Relaxed surfaces of LaCo2Al9 (P6/mmm)

Miller indices refer to the conventional cell with roughly a = 7.8 Å, c = 3.9 Å. A slab's termination, or an adsorbate's site, needn't be the most stable one. Unless it was free, the lattice is the bulk crystal's, which may come from another functional.

A (10-10) slab (36 Al, 8 Co and 4 La atoms), relaxed in r2SCAN:
48
Lattice="3.8993 0 0 0 15.5669 0 0 0 29.1214" pbc="T T F"
Al 0 3.238 7.641
La 0 0.029 8.502
Al 1.95 13.048 9.184
Al 1.95 5.206 9.322
Al 1.95 10.389 9.32
Al 1.95 2.486 9.352
Co 0 3.902 9.954
Co 0 11.719 9.961
Al 1.95 7.797 10.578
Al 1.95 0.046 10.882
Al 0 9.717 11.044
Al 0 5.893 11.093
Al 0 13.603 11.204
Al 0 2.049 11.3
Al 1.95 3.94 11.712
Al 1.95 11.71 11.667
Co 0 0.02 12.331
Co 0 7.818 12.308
Al 1.95 9.214 13.044
Al 1.95 6.45 13.061
Al 1.95 1.465 13.175
Al 1.95 14.143 13.152
Al 0 0.003 14.561
La 0 4.132 14.561
Al 0 7.848 14.561
La 0 11.557 14.561
Al 1.95 1.465 15.946
Al 1.95 14.143 15.969
Al 1.95 6.45 16.06
Al 1.95 9.214 16.078
Co 0 0.02 16.79
Co 0 7.818 16.813
Al 1.95 3.94 17.41
Al 1.95 11.71 17.454
Al 0 2.049 17.821
Al 0 13.603 17.917
Al 0 5.893 18.028
Al 0 9.717 18.077
Al 1.95 0.046 18.239
Al 1.95 7.797 18.543
Co 0 3.902 19.168
Co 0 11.719 19.161
Al 1.95 2.486 19.77
Al 1.95 5.206 19.799
Al 1.95 10.389 19.801
Al 1.95 13.048 19.938
La 0 0.029 20.619
Al 0 3.238 21.481

A (10-10) slab (18 Al, 4 Co and 2 La atoms), relaxed in r2SCAN with the first 10 atoms held:
24
Lattice="3.8993 0 0 0 7.7835 0 0 0 27.6809" pbc="T T F"
Al 0 1.946 11.19
Al 0 5.838 11.19
Al 1.95 3.892 11.68
Co 0 0 12.314
Al 1.95 1.397 13.12
Al 1.95 6.387 13.12
Al 0 0 14.561
La 0 3.892 14.561
Al 1.95 1.397 16.001
Al 1.95 6.387 16.001
Al 0 3.892 7.627
La 0 0 8.397
Al 1.95 2.53 9.203
Al 1.95 5.254 9.203
Co 0 3.892 10.017
Al 1.95 0 10.808
Co 0 0 16.782
Al 1.95 3.892 17.362
Al 0 1.907 17.993
Al 0 5.876 17.993
Al 1.95 0 18.476
Co 0 3.892 19.065
Al 1.95 2.579 19.729
Al 1.95 5.205 19.729

A (20-21) slab (45 Al, 10 Co and 5 La atoms), relaxed in r2SCAN:
60
Lattice="7.7835 0 0 3.8917 10.308 0 0 0 27.6487" pbc="T T F"
Co 3.892 1.45 8
Al 7.783 9.358 8.103
Al 1.801 0.71 8.387
Al 5.982 0.71 8.387
Al 2.557 3.385 8.475
Al 5.226 3.385 8.475
Al 3.892 6.007 8.579
Al 5.32 8.318 8.92
Al 10.247 8.318 8.92
La 7.783 5.789 9.034
Al 7.783 2.491 9.535
Co 3.892 10.279 9.554
Al 3.892 1.787 10.321
Co 3.892 4.482 10.377
Al 2.516 6.431 11.058
Al 5.268 6.431 11.058
Al 1.956 3.642 11.187
Al 5.828 3.642 11.187
Al 3.892 8.839 11.273
Al 1.401 0.932 11.391
Al 6.382 0.932 11.391
La 7.783 8.734 11.541
Co 7.783 2.95 12.095
Al 7.783 5.436 12.207
Al 3.892 4.833 12.832
Co 3.892 7.381 12.995
Al 5.286 9.411 13.677
Al 10.281 9.411 13.677
La 3.892 1.492 13.824
Al 7.783 1.492 13.824
Al 5.838 6.646 13.824
Al 9.729 6.646 13.824
Al 6.389 3.881 13.971
Al 9.178 3.881 13.971
Co 7.783 5.911 14.654
Al 7.783 8.459 14.816
Al 3.892 7.857 15.442
Co 7.783 0.034 15.554
La 3.892 4.558 16.108
Al 1.401 2.053 16.258
Al 6.382 2.053 16.258
Al 7.783 4.453 16.376
Al 5.848 9.65 16.461
Al 9.719 9.65 16.461
Al 6.408 6.861 16.591
Al 9.159 6.861 16.591
Al 3.892 1.197 17.328
Co 7.783 8.811 17.272
Al 7.783 0.493 18.113
Co 7.783 3.013 18.095
La 3.892 7.503 18.614
Al 6.355 4.975 18.729
Al 9.212 4.975 18.729
Al 7.783 7.286 19.069
Al 6.449 9.907 19.174
Al 9.118 9.907 19.174
Al 1.801 2.275 19.262
Al 5.982 2.275 19.262
Al 3.892 3.934 19.546
Co 3.892 1.534 19.649

A (11-20) slab (27 Al, 6 Co and 3 La atoms), relaxed in r2SCAN:
36
Lattice="3.8993 0 0 0 13.4814 0 0 0 27.3152" pbc="T T F"
Al 0 10.759 8.011
Al 1.95 8.238 8.447
Al 1.95 5.242 8.466
Al 0 6.713 9.598
Al 1.95 2.855 9.717
Co 0 4.43 9.685
Co 0 9.021 9.652
Al 1.95 10.613 9.845
La 0 13.419 10.144
Al 1.95 8.116 11.14
Al 1.95 5.259 11.151
Al 0 3.353 11.671
Al 0 9.989 11.715
Al 1.95 1.449 12.293
Al 1.95 11.939 12.304
Co 0 2.22 13.658
Al 1.95 3.848 13.658
La 0 6.624 13.658
Al 1.95 9.521 13.658
Co 0 11.176 13.658
Al 0 13.441 13.658
Al 1.95 1.449 15.022
Al 1.95 11.939 15.012
Al 0 3.353 15.644
Al 0 9.989 15.6
Al 1.95 5.259 16.164
Al 1.95 8.116 16.175
La 0 13.419 17.171
Al 1.95 10.613 17.47
Al 1.95 2.855 17.599
Co 0 4.43 17.63
Al 0 6.713 17.717
Co 0 9.021 17.663
Al 1.95 5.242 18.85
Al 1.95 8.238 18.869
Al 0 10.759 19.304

A (10-11) slab (72 Al, 16 Co and 8 La atoms), relaxed in r2SCAN:
96
Lattice="7.7835 0 0 0 15.5745 0 0 0 29.141" pbc="T T F"
Al 3.892 0.296 7.835
La 0 0.268 8.17
Al 0 3.561 8.432
Al 3.892 11.452 8.608
Al 2.444 2.359 8.848
Al 5.339 2.359 8.848
Co 3.892 13.827 8.937
Co 0 5.883 9.073
Al 1.546 10.201 9.142
Al 6.237 10.201 9.142
Al 2.09 5.043 9.24
Al 5.694 5.043 9.24
Al 1.803 12.913 9.176
Al 5.98 12.913 9.176
Co 0 11.77 10.037
Co 3.892 3.936 10.084
Al 1.385 7.582 10.093
Al 6.398 7.582 10.093
Al 2.511 15.396 10.215
Al 5.272 15.396 10.215
Al 3.892 6.252 10.899
Al 0 14.066 10.93
Al 3.892 2.009 11.22
Al 0 9.77 11.238
Al 3.892 13.183 11.295
Al 0 5.404 11.368
La 3.892 9.365 11.381
La 0 1.795 11.473
Al 2.479 4.195 12.139
Al 5.304 4.195 12.139
Al 1.434 11.961 12.06
Al 6.349 11.961 12.06
Co 3.892 0.061 12.339
Co 0 7.801 12.327
Al 1.967 6.826 12.786
Al 5.817 6.826 12.786
Al 1.988 14.564 12.851
Al 5.796 14.564 12.851
Co 0 13.655 13.392
Co 3.892 5.863 13.466
Al 1.398 9.472 13.625
Al 6.385 9.472 13.625
Al 2.506 1.703 13.651
Al 5.278 1.703 13.651
Al 0 0.415 14.364
Al 3.892 8.217 14.39
Al 0 11.685 14.528
La 3.892 11.702 14.513
La 0 3.896 14.628
Al 3.892 3.912 14.613
Al 0 7.381 14.751
Al 3.892 15.183 14.777
Al 2.493 6.125 15.516
Al 5.29 6.125 15.516
Al 1.386 13.894 15.49
Al 6.397 13.894 15.49
Co 3.892 1.943 15.749
Co 0 9.734 15.675
Al 1.904 1.033 16.29
Al 5.879 1.033 16.29
Al 1.925 8.771 16.355
Al 5.859 8.771 16.355
Co 3.892 7.796 16.814
Co 0 15.536 16.802
Al 1.412 11.403 17.002
Al 6.371 11.403 17.002
Al 2.458 3.636 17.081
Al 5.326 3.636 17.081
La 3.892 13.802 17.668
Al 0 2.414 17.846
La 0 6.233 17.76
Al 3.892 10.193 17.773
Al 3.892 5.827 17.903
Al 0 13.588 17.921
Al 3.892 1.531 18.211
Al 0 9.345 18.242
Al 1.38 0.201 18.926
Al 6.403 0.201 18.926
Al 2.506 8.015 19.048
Al 5.277 8.015 19.048
Co 3.892 3.828 19.104
Co 0 11.661 19.057
Al 1.802 10.555 19.901
Al 5.982 10.555 19.901
Al 2.089 2.684 19.965
Al 5.695 2.684 19.965
Al 2.346 5.396 19.999
Al 5.438 5.396 19.999
Co 3.892 9.714 20.068
Co 0 1.77 20.204
Al 1.447 13.238 20.293
Al 6.336 13.238 20.293
Al 0 4.146 20.533
Al 3.892 12.036 20.709
La 3.892 15.329 20.971
Al 0 15.301 21.306

A (30-31) slab (54 Al, 12 Co and 6 La atoms), relaxed in r2SCAN with the first 28 atoms held:
72
Lattice="7.7835 0 0 3.8917 13.501 0 0 0 27.3209" pbc="T T F"
Co 3.892 2.257 11.714
Al 3.892 6.757 11.714
La 7.783 6.757 11.714
Co 3.892 11.257 11.714
Al 2.495 4.349 11.988
Al 5.289 4.349 11.988
Al 7.783 13.263 12.138
Al 1.946 1.696 12.687
Al 5.838 1.696 12.687
Al 7.783 3.629 13.236
Al 5.289 12.544 13.386
Al 10.278 12.544 13.386
Co 7.783 1.135 13.66
Co 3.892 5.635 13.66
Al 3.892 10.136 13.66
La 7.783 10.136 13.66
Al 2.495 7.727 13.935
Al 5.289 7.727 13.935
Al 3.892 3.141 14.085
Al 1.946 5.074 14.634
Al 5.838 5.074 14.634
Al 7.783 7.008 15.183
Al 1.397 2.422 15.333
Al 6.387 2.422 15.333
La 3.892 0.013 15.607
Al 7.783 0.013 15.607
Co 7.783 4.513 15.607
Co 3.892 9.014 15.607
Al 7.783 13.483 7.715
Co 7.783 8.956 7.98
Al 6.447 10.947 8.082
Al 9.12 10.947 8.082
La 3.892 13.109 8.319
Al 7.783 6.576 8.379
Al 5.704 8.297 8.49
Al 9.863 8.297 8.49
Al 3.892 10.22 9.314
Al 2.477 5.756 9.484
Al 5.307 5.756 9.484
Al 3.892 3.421 9.629
Co 3.892 7.796 9.755
Co 7.783 12.38 9.776
Al 2.521 0.988 9.988
Al 5.263 0.988 9.988
La 7.783 3.399 10
Al 7.783 9.784 10.184
Al 5.858 11.759 10.736
Al 9.709 11.759 10.736
Al 7.783 0.23 11.362
Al 5.293 9.121 11.399
Al 10.274 9.121 11.399
Al 5.281 11.125 15.94
Al 10.286 11.125 15.94
Al 3.892 6.546 16.085
Al 5.83 8.472 16.625
Al 9.737 8.472 16.625
Al 7.783 10.516 17.076
La 3.892 3.447 17.273
Al 6.433 5.852 17.318
Al 9.133 5.852 17.318
Co 7.783 7.888 17.568
Co 3.892 12.461 17.551
Al 7.783 3.341 17.683
Al 1.415 0.99 17.841
Al 6.368 0.99 17.841
Al 3.892 9.907 18.035
Al 5.681 11.905 18.818
Al 9.886 11.905 18.818
Al 3.892 0.125 18.932
Al 6.46 9.297 19.102
Al 9.107 9.297 19.102
Co 7.783 11.275 19.342

A (11-21) slab (36 Al, 8 Co and 4 La atoms), relaxed in r2SCAN with the first 18 atoms held:
48
Lattice="8.7056 0 0 -1.733 8.5313 0 0 0 25.6695" pbc="T T F"
Al 0.007 0.008 10.963
Co 6.973 1.43 10.963
La 3.493 4.274 10.963
Co 0.014 7.118 10.963
Al 2.62 0.929 11.352
Al 0.389 2.752 11.352
Al 5.233 1.077 12.34
Al 6.597 3.519 12.34
Al 0.014 5.342 12.34
Al 2.136 7.166 12.34
Al 7.846 1.224 13.329
Al -0.362 7.933 13.329
Co 3.493 0.723 13.718
Al 1.753 2.145 13.718
Co 0.014 3.567 13.718
La 5.24 6.411 13.718
Al 4.366 3.066 14.106
Al 2.136 4.889 14.106
Al 5.285 6.467 7.736
Al 4.92 3.828 8.052
Al 2.772 5.584 8.052
Co 6.971 5.055 8.301
Co 3.566 7.838 8.301
Al 7.314 0.548 8.533
Al -0.919 7.276 8.533
La 1.621 1.983 8.587
Al 7.112 3.128 9.426
Al 1.649 7.593 9.426
Al 4.866 1.413 9.469
Al 0.416 5.049 9.469
Al 6.576 5.771 10.522
Al 4.346 7.593 10.522
Al 5.62 0.771 15.091
Al 6.96 3.256 15.077
Al -0.363 5.661 15.091
Al 1.806 7.469 15.077
Al 3.164 1.536 16.202
Al 0.876 3.407 16.202
La 0.065 0.08 16.359
Co 5.245 2.831 16.457
Co 1.73 5.704 16.457
Al 3.469 4.244 16.646
Al 6.046 5.19 16.88
Al 3.882 6.958 16.88
Al 5.407 0.935 17.836
Al 7.275 2.925 17.772
Al -0.16 5.485 17.836
Al 1.419 7.711 17.772

A (21-30) slab (45 Al, 10 Co and 5 La atoms), relaxed in r2SCAN with the first 22 atoms held:
60
Lattice="3.8993 0 0 0 20.5931 0 0 0 29.1187" pbc="T T F"
Co 0 19.122 12.436
Al 1.95 17.538 12.741
Al 1.95 9.241 12.915
Al 1.95 2.414 13.111
Al 0 4.413 13.285
La 0 14.709 13.285
Al 1.95 6.412 13.46
Al 1.95 20.178 13.655
Al 1.95 11.88 13.83
Co 0 10.297 14.135
Al 0 8.09 14.559
Al 0 18.387 14.559
Co 0 5.884 14.984
Al 1.95 4.3 15.289
Al 1.95 16.595 15.463
Al 1.95 9.769 15.659
La 0 1.471 15.833
Al 0 11.768 15.833
Al 1.95 13.766 16.008
Al 1.95 6.94 16.203
Al 1.95 19.235 16.378
Co 0 17.651 16.682
Al 1.95 15.13 7.91
Al 0 9.691 8.471
Al 1.95 12.224 8.459
Al 1.95 17.726 8.632
La 0 20.455 8.841
Co 0 16.189 8.948
Al 0 3.784 9.304
Al 0 13.929 9.312
Co 0 11.676 9.805
Al 1.95 1.984 10.344
Al 1.95 10.132 10.262
Al 1.95 15.645 10.554
Al 0 17.607 10.712
La 0 7.377 10.939
Al 1.95 19.611 11.037
Al 1.95 12.832 11.086
Al 1.95 4.562 11.23
Co 0 2.975 11.544
Al 0 11.078 12.002
Al 0 0.78 12.072
Al 0 5.161 17.14
Al 0 15.433 17.189
Co 0 13.176 17.644
Al 1.95 11.58 17.782
Al 1.95 3.416 18.009
La 0 8.734 18.076
Al 1.95 17.103 18.272
Al 0 19.099 18.428
Al 1.95 0.616 18.496
Al 1.95 14.2 18.657
Al 1.95 6.061 18.98
Co 0 4.542 19.307
Al 0 11.788 19.593
Al 0 2.315 19.8
Co 0 0.057 20.087
Al 1.95 19.177 20.282
Al 1.95 3.975 20.644
Al 1.95 1.054 21.158

A (21-31) slab (45 Al, 10 Co and 5 La atoms), relaxed in r2SCAN with the first 20 atoms held:
60
Lattice="8.7056 0 0 0.0135 11.0182 0 0 0 26.3042" pbc="T T F"
Al 6.597 6.892 11.329
Co 0.014 8.269 11.375
Al 4.85 2.371 11.475
Al 3.486 0.006 12.086
La 3.493 5.515 12.086
Al 2.136 8.66 12.696
Co 6.973 2.762 12.797
Al 0.389 4.139 12.842
Al 6.099 0.396 13.006
Al 0.007 1.385 13.152
Al 0.014 6.894 13.152
Al 2.62 2.374 13.298
Co 1.747 0.009 13.508
Al 8.343 9.649 13.462
Al 6.597 5.129 13.608
Al 5.233 2.764 14.218
La 5.24 8.273 14.218
Al 3.869 0.399 14.829
Co 0.014 5.52 14.929
Al 2.136 6.897 14.975
La 8.415 10.84 8.374
Al 7.393 3.195 8.483
Al 5.279 6.795 8.507
Al 5.503 9.604 8.519
Co 3.55 8.257 8.634
Al 5.232 1.457 8.734
Al 2.753 5.994 8.886
Al 7.763 7.74 9.008
Al 4.865 4.136 9.17
Co 6.984 5.464 9.242
Al 3.096 10.61 9.218
Al 1.635 8.295 9.768
La 1.879 2.683 10.118
Al 0.401 5.839 10.459
Co 5.224 0.051 10.638
Al 7.305 1.415 10.761
Al 4.324 8.625 10.831
Al 6.95 4.167 11.038
Al 6.915 9.603 11.027
Al 0.889 10.612 11.233
Al 7.852 3.165 15.174
Al 1.738 4.127 15.349
Al 1.805 9.634 15.263
Al 4.387 5.171 15.424
Al 1.408 1.398 15.66
Co 3.487 2.732 15.67
Al 8.329 7.893 15.69
La 7 0.049 16.247
Al 7.038 5.529 16.462
Al 5.599 3.226 17.008
Co 1.72 8.298 17.056
Al 3.892 9.591 17.106
Al 0.948 6.009 17.236
Al 3.652 1.217 17.446
Al 3.183 4.251 17.648
Al 6.054 7.846 17.592
Co 5.172 5.531 17.666
Al 3.454 6.97 17.728
Al 1.453 10.611 17.793
Al 8.474 8.597 18.297
